Relaxed surfaces of HgTe3MnO12 (P2)

Miller indices refer to the conventional cell with roughly a = 5.1 Å, b = 8.9 Å, c = 5.1 Å, beta = 94.5°. A slab's termination, or an adsorbate's site, needn't be the most stable one. Unless it was free, the lattice is the bulk crystal's, which may come from another functional.

A (001) slab with H2O added as an adsorbate (2 H, 4 Hg, 4 Mn, 49 O and 12 Te atoms, net moment 12 μB), relaxed in r2SCAN+U with the first 21 atoms held:
71
Lattice="8.9424 0 0 0 10.1977 0 0 0 24.4437" pbc="T T F"
Hg 8.73 0.018 6.614
O 7.076 1.146 7.197
O 4.416 0.672 7.346
O 1.709 1.013 7.269
O 8.895 3.205 7.338
O 4.445 5.799 7.329
O 1.7 6.054 7.344
O 7.227 6.195 7.318
O 0.003 8.201 7.253
O 2.765 3.533 7.387
O 6.142 3.595 7.373
O 2.735 8.646 7.352
O 6.157 8.702 7.37
Te 2.992 0.034 8.442
Te 5.952 0.077 8.438
Te 1.383 2.643 8.409
Mn 7.368 2.67 8.376
Te 3.036 5.141 8.438
Te 6.01 5.2 8.378
Te 1.434 7.637 8.403
Mn 7.357 7.695 8.384
O 6.161 1.674 9.428
O 8.87 1.908 9.43
O 7.352 9.371 9.397
O 2.668 1.628 9.481
O 1.655 4.214 9.535
O 7.294 4.213 9.458
O 4.493 4.561 9.521
O 2.732 6.742 9.525
O 6.185 6.78 9.469
O 8.889 7.066 9.456
O 1.585 9.308 9.454
O 4.44 9.63 9.542
Hg 8.621 5.432 10.947
Hg 8.606 0.374 10.996
O 1.684 1.576 12.437
O 4.481 6.372 12.428
O 2.759 9.251 12.437
O 4.515 1.241 12.464
O 7.324 1.583 12.512
O 8.911 3.868 12.499
O 6.187 4.117 12.504
O 2.708 4.167 12.522
O 1.65 6.683 12.475
O 7.322 6.662 12.486
O 8.907 8.938 12.456
O 6.205 9.235 12.489
Te 3.058 0.644 13.537
Te 6.009 5.712 13.505
Te 3.035 5.78 13.525
Te 1.438 8.345 13.529
Mn 7.402 8.299 13.537
Te 6.043 0.604 13.592
Te 1.402 3.145 13.552
Mn 7.399 3.151 13.574
O 6.179 2.216 14.592
O 2.772 2.254 14.593
O 8.917 2.608 14.635
O 4.461 5.138 14.621
O 6.196 7.292 14.591
O 2.746 7.352 14.611
O 0.009 7.704 14.594
O 7.267 9.784 14.643
O 1.711 9.92 14.614
O 4.476 0.004 14.653
O 7.195 4.714 14.672
O 1.718 4.79 14.711
Hg 0.01 5.662 15.688
H 6.847 7.042 16.153
O 7.487 6.86 16.903
H 7.891 7.724 17.063

A (001) slab with NH3 added as an adsorbate (3 H, 4 Hg, 4 Mn, 1 N, 48 O and 12 Te atoms, net moment 12 μB), relaxed in r2SCAN+U with the first 21 atoms held:
72
Lattice="8.9424 0 0 0 10.1977 0 0 0 24.4437" pbc="T T F"
Hg 8.73 0.018 6.614
O 7.076 1.146 7.197
O 4.416 0.672 7.346
O 1.709 1.013 7.269
O 8.895 3.205 7.338
O 4.445 5.799 7.329
O 1.7 6.054 7.344
O 7.227 6.195 7.318
O 0.003 8.201 7.253
O 2.765 3.533 7.387
O 6.142 3.595 7.373
O 2.735 8.646 7.352
O 6.157 8.702 7.37
Te 2.992 0.034 8.442
Te 5.952 0.077 8.438
Te 1.383 2.643 8.409
Mn 7.368 2.67 8.376
Te 3.036 5.141 8.438
Te 6.01 5.2 8.378
Te 1.434 7.637 8.403
Mn 7.357 7.695 8.384
O 6.16 1.675 9.427
O 8.869 1.908 9.432
O 7.352 9.372 9.396
O 2.666 1.628 9.482
O 1.652 4.215 9.532
O 7.293 4.212 9.459
O 4.493 4.56 9.521
O 2.734 6.742 9.524
O 6.185 6.78 9.469
O 8.889 7.066 9.456
O 1.587 9.308 9.455
O 4.44 9.631 9.542
Hg 8.627 5.439 10.947
Hg 8.63 0.382 10.993
O 1.703 1.581 12.447
O 2.749 4.161 12.441
O 4.492 6.397 12.406
O 1.685 6.715 12.437
O 4.535 1.267 12.483
O 7.335 1.63 12.517
O 8.93 3.875 12.489
O 7.349 6.695 12.483
O 8.932 8.97 12.452
O 2.791 9.262 12.45
O 6.235 9.275 12.494
O 6.224 4.164 12.56
Te 3.076 0.657 13.549
Te 1.446 3.181 13.533
Te 3.04 5.762 13.479
Te 6.015 5.783 13.503
Te 1.452 8.35 13.518
Te 6.064 0.632 13.605
Mn 7.446 3.162 13.588
Mn 7.429 8.331 13.554
O 6.222 2.241 14.615
O 2.797 2.272 14.593
O 0.016 2.63 14.623
O 1.745 4.813 14.622
O 4.48 5.172 14.604
O 2.75 7.335 14.608
O 6.218 7.336 14.584
O 0.03 7.701 14.579
O 7.302 9.827 14.646
O 1.741 9.914 14.63
O 4.499 0.029 14.67
O 7.218 4.759 14.726
Hg 8.641 5.649 15.833
H 1.898 6.855 16.315
N 1.225 6.52 17.019
H 1.692 5.859 17.63
H 0.898 7.316 17.557

A (001) slab with NH3 added as an adsorbate (3 H, 4 Hg, 4 Mn, 1 N, 48 O and 12 Te atoms, net moment 12 μB), relaxed in r2SCAN+U with the first 21 atoms held:
72
Lattice="8.9424 0 0 0 10.1977 0 0 0 24.4437" pbc="T T F"
Hg 8.73 0.018 6.614
O 7.076 1.146 7.197
O 4.416 0.672 7.346
O 1.709 1.013 7.269
O 8.895 3.205 7.338
O 4.445 5.799 7.329
O 1.7 6.054 7.344
O 7.227 6.195 7.318
O 0.003 8.201 7.253
O 2.765 3.533 7.387
O 6.142 3.595 7.373
O 2.735 8.646 7.352
O 6.157 8.702 7.37
Te 2.992 0.034 8.442
Te 5.952 0.077 8.438
Te 1.383 2.643 8.409
Mn 7.368 2.67 8.376
Te 3.036 5.141 8.438
Te 6.01 5.2 8.378
Te 1.434 7.637 8.403
Mn 7.357 7.695 8.384
O 6.161 1.675 9.428
O 8.866 1.908 9.43
O 7.351 9.372 9.397
O 2.664 1.627 9.483
O 1.652 4.214 9.532
O 7.292 4.213 9.459
O 4.494 4.561 9.521
O 2.732 6.741 9.525
O 6.186 6.78 9.47
O 8.888 7.067 9.456
O 1.587 9.307 9.454
O 4.44 9.633 9.543
Hg 8.61 0.406 10.998
Hg 8.61 5.456 10.953
O 4.458 6.422 12.417
O 1.657 6.743 12.446
O 8.901 8.995 12.45
O 4.503 1.295 12.49
O 1.676 1.613 12.455
O 7.305 1.651 12.522
O 8.899 3.9 12.495
O 2.716 4.191 12.456
O 7.317 6.714 12.483
O 2.759 9.29 12.456
O 6.2 9.298 12.496
O 6.189 4.182 12.564
Te 1.414 3.21 13.545
Te 3.008 5.79 13.495
Te 5.984 5.803 13.505
Te 1.42 8.379 13.52
Te 3.043 0.687 13.556
Te 6.032 0.655 13.608
Mn 7.415 3.182 13.592
Mn 7.395 8.353 13.551
O 2.765 2.299 14.604
O 6.192 2.262 14.62
O 8.925 2.652 14.629
O 1.706 4.843 14.635
O 4.451 5.196 14.614
O 2.715 7.364 14.62
O 6.19 7.356 14.586
O 8.937 7.732 14.578
O 7.268 9.847 14.649
O 1.706 9.943 14.633
O 4.466 0.053 14.674
O 7.188 4.779 14.727
Hg 8.596 5.694 15.837
H 1.847 6.906 16.331
N 1.127 6.652 17.025
H 0.765 7.513 17.422
H 1.545 6.086 17.753

A (001) slab (4 Hg, 4 Mn, 48 O and 12 Te atoms, net moment 12 μB), relaxed in r2SCAN+U with the first 21 atoms held:
68
Lattice="8.9424 0 0 0 10.1977 0 0 0 24.4437" pbc="T T F"
Hg 8.73 0.018 6.614
O 7.076 1.146 7.197
O 4.416 0.672 7.346
O 1.709 1.013 7.269
O 8.895 3.205 7.338
O 4.445 5.799 7.329
O 1.7 6.054 7.344
O 7.227 6.195 7.318
O 0.003 8.201 7.253
O 2.765 3.533 7.387
O 6.142 3.595 7.373
O 2.735 8.646 7.352
O 6.157 8.702 7.37
Te 2.992 0.034 8.442
Te 5.952 0.077 8.438
Te 1.383 2.643 8.409
Mn 7.368 2.67 8.376
Te 3.036 5.141 8.438
Te 6.01 5.2 8.378
Te 1.434 7.637 8.403
Mn 7.357 7.695 8.384
O 6.159 1.674 9.427
O 8.869 1.904 9.429
O 7.353 9.373 9.397
O 2.668 1.628 9.481
O 1.653 4.214 9.532
O 7.292 4.212 9.458
O 4.494 4.562 9.521
O 2.73 6.741 9.527
O 6.188 6.779 9.472
O 8.887 7.069 9.455
O 1.584 9.308 9.453
O 4.44 9.629 9.541
Hg 8.604 5.455 10.944
Hg 8.61 0.378 11.004
O 4.5 1.268 12.423
O 1.661 1.619 12.412
O 4.447 6.4 12.41
O 2.734 9.288 12.419
O 7.298 1.619 12.488
O 8.876 3.925 12.516
O 2.673 4.207 12.466
O 6.166 4.157 12.521
O 1.589 6.722 12.497
O 8.892 8.962 12.494
O 6.195 9.249 12.475
O 7.359 6.655 12.553
Te 3.041 0.691 13.505
Te 1.39 3.189 13.536
Te 2.998 5.799 13.508
Te 5.958 5.753 13.513
Te 1.439 8.394 13.545
Te 6.015 0.631 13.567
Mn 7.376 3.162 13.572
Mn 7.364 8.334 13.565
O 4.45 0.033 14.615
O 6.148 2.236 14.572
O 2.774 2.299 14.556
O 8.903 2.624 14.608
O 4.422 5.161 14.605
O 6.165 7.325 14.58
O 2.741 7.385 14.597
O 7.233 9.834 14.63
O 1.705 9.979 14.602
O 1.717 4.817 14.681
O 0.008 7.829 14.696
O 7.084 4.684 14.752
Hg 8.741 5.811 15.333
